Relaxed point defects in ZnAlAsSe (R3m)

Each is one defect in a periodic cell, named by the atoms that it adds and removes. Nearby atoms may have rearranged, and its site needn't be the most stable one. Unless it was free, the lattice is the bulk crystal's, which may come from another functional.

Cl in place of one Se atom (Al12As12ClSe11Zn12, charge -1), loosely relaxed in r2SCAN:
48
Lattice="-8.0209 2.3154 -6.5429 -2.0052 -8.104 -6.5429 -10.0261 1.1577 6.5429" pbc="T T T"
Al -10.119 -3.504 -9.685
As -7.997 -4.612 -9.093
As -12.036 -4.647 -8.693
Zn -16.161 -4.599 -6.75
Zn -7.639 -4.608 -6.731
Zn -13.997 -1.217 -6.607
Zn -10.027 -1.133 -6.559
Zn -2.049 -8.093 -6.524
Cl -9.299 -6.166 -6.073
Se -14.2 -5.739 -5.671
Se -8.031 -2.388 -5.705
Se -16.039 -2.306 -5.72
Se -5.836 -5.823 -5.622
Se -12.008 -2.256 -5.636
Se -10.046 1.164 -5.603
Zn -11.833 -4.799 -5.54
Al -10.44 -5.578 -3.555
Al -8.05 -2.367 -3.259
Al -16.022 -2.298 -3.291
Al -14.117 -5.8 -3.231
Al -4.037 -2.323 -3.214
Al -12.039 -2.213 -3.211
Al -6.044 1.15 -3.249
Al -14.108 1.249 -3.213
Al -6.008 -5.863 -3.144
Al -10.069 1.239 -3.143
As -8.246 -6.798 -2.639
As -14.028 -3.457 -2.472
As -6.031 -3.498 -2.474
As -16.071 0.003 -2.459
As -8.055 -0.04 -2.549
As -2.025 -3.47 -2.443
As -10.067 -3.415 -2.409
As -4.073 -0.007 -2.426
As -12.097 0.092 -2.421
Zn -7.93 -0.257 -0.179
Zn -13.926 -3.469 -0.048
Zn -10.01 -3.399 0.007
Zn -16.047 -0.02 -0.032
Zn -4.017 -0.017 -0.008
Zn -12.06 0.082 -0.01
Se -11.985 -4.623 0.934
Se -5.979 -1.259 0.891
Se -14.031 -1.159 0.883
Se -10.024 -1.061 0.895
Se -16.079 2.299 0.852
Al -10.06 -1.129 3.349
As -10.118 1.158 4.157

Cl in place of one Se atom (Al24As24ClSe23Zn24, charge +1), relaxed in r2SCAN:
96
Lattice="12.0313 6.9463 0 12.0313 -6.9463 0 -4.0104 4.6309 -13.0858" pbc="T T T"
Zn 0 4.631 -13.081
Zn 16.04 4.63 -13.083
Se 4.01 -0.001 -12.189
Se 8.016 0.01 -12.195
Se 12.031 0.003 -12.187
Se -2.005 3.474 -12.183
Se 2.008 3.472 -12.192
Se 6.018 3.477 -12.191
Se 10.027 3.479 -12.182
Se 14.034 3.472 -12.187
Se 18.048 3.471 -12.187
Se 4.006 6.937 -12.19
Se 12.038 6.948 -12.194
Se 8.022 6.951 -12.188
Al 4.002 0.006 -9.755
Al 8.016 0.027 -9.76
Al 12.038 0.006 -9.755
Al -1.986 3.462 -9.753
Al 2.012 3.475 -9.755
Al 6.01 3.479 -9.753
Al 14.03 3.476 -9.752
Al 18.027 3.462 -9.755
Al 4.008 6.937 -9.752
Al 8.022 6.94 -9.757
Al 12.035 6.944 -9.757
Al 10.031 3.478 -9.748
As 6.027 -1.164 -8.997
As 10.013 -1.162 -9.001
As 0.013 2.311 -8.985
As 4.014 2.314 -8.978
As 8.021 2.328 -8.984
As 12.032 2.314 -8.974
As 16.034 2.308 -8.987
As 2.003 5.786 -8.977
As 6.018 5.791 -8.978
As 10.03 5.792 -8.982
As 14.039 5.787 -8.978
As 8.022 9.275 -8.995
Zn 14.05 -1.157 -6.558
Zn 5.806 -1.038 -6.624
Zn 10.238 -1.032 -6.631
Zn 20.061 2.072 -6.625
Zn 0.021 2.31 -6.574
Zn 4.01 2.326 -6.559
Zn 8.022 2.341 -6.573
Zn 12.042 2.327 -6.556
Zn 16.031 2.309 -6.576
Zn 6.015 5.782 -6.559
Zn 10.04 5.779 -6.563
Zn 14.016 5.791 -6.559
Se 12.036 -2.328 -5.632
Se 2.012 1.159 -5.642
Se 6.028 1.173 -5.63
Se 10.015 1.175 -5.63
Se 14.038 1.157 -5.642
Se 18.033 1.162 -5.63
Se 4.013 4.634 -5.64
Se 8.027 4.641 -5.643
Se 12.03 4.628 -5.636
Se 16.029 4.616 -5.633
Se 10.049 8.105 -5.629
Cl 8.01 -2.317 -5.532
Al 8.018 -2.315 -3.17
Al 12.034 -2.304 -3.18
Al 16.04 -2.315 -3.197
Al 18.05 1.149 -3.18
Al 22.052 1.148 -3.179
Al 1.999 1.163 -3.199
Al 6.003 1.159 -3.179
Al 10.035 1.158 -3.179
Al 14.045 1.165 -3.2
Al 8.02 4.626 -3.2
Al 12.028 4.632 -3.193
Al 16.035 4.64 -3.182
As 10.024 -3.473 -2.443
As 14.034 -3.471 -2.426
As 4.002 0.002 -2.419
As 8.02 -0.003 -2.444
As 12.043 0.007 -2.422
As 16.044 -0.002 -2.427
As 20.053 -0.009 -2.42
As 6.016 3.473 -2.428
As 10.026 3.472 -2.424
As 14.036 3.477 -2.426
As 18.049 3.474 -2.443
As 12.033 6.946 -2.422
Zn 6.023 -3.471 -0.013
Zn 10.012 -3.467 -0.011
Zn 14.041 -3.461 -0.003
Zn 0.005 0.003 0
Zn 8.022 -0.006 -0.012
Zn 12.038 0.002 0.001
Zn 16.039 -0.002 -0.004
Zn 6.02 3.474 -0.004
Zn 10.018 3.466 -0.001
Zn 14.04 3.476 -0.003
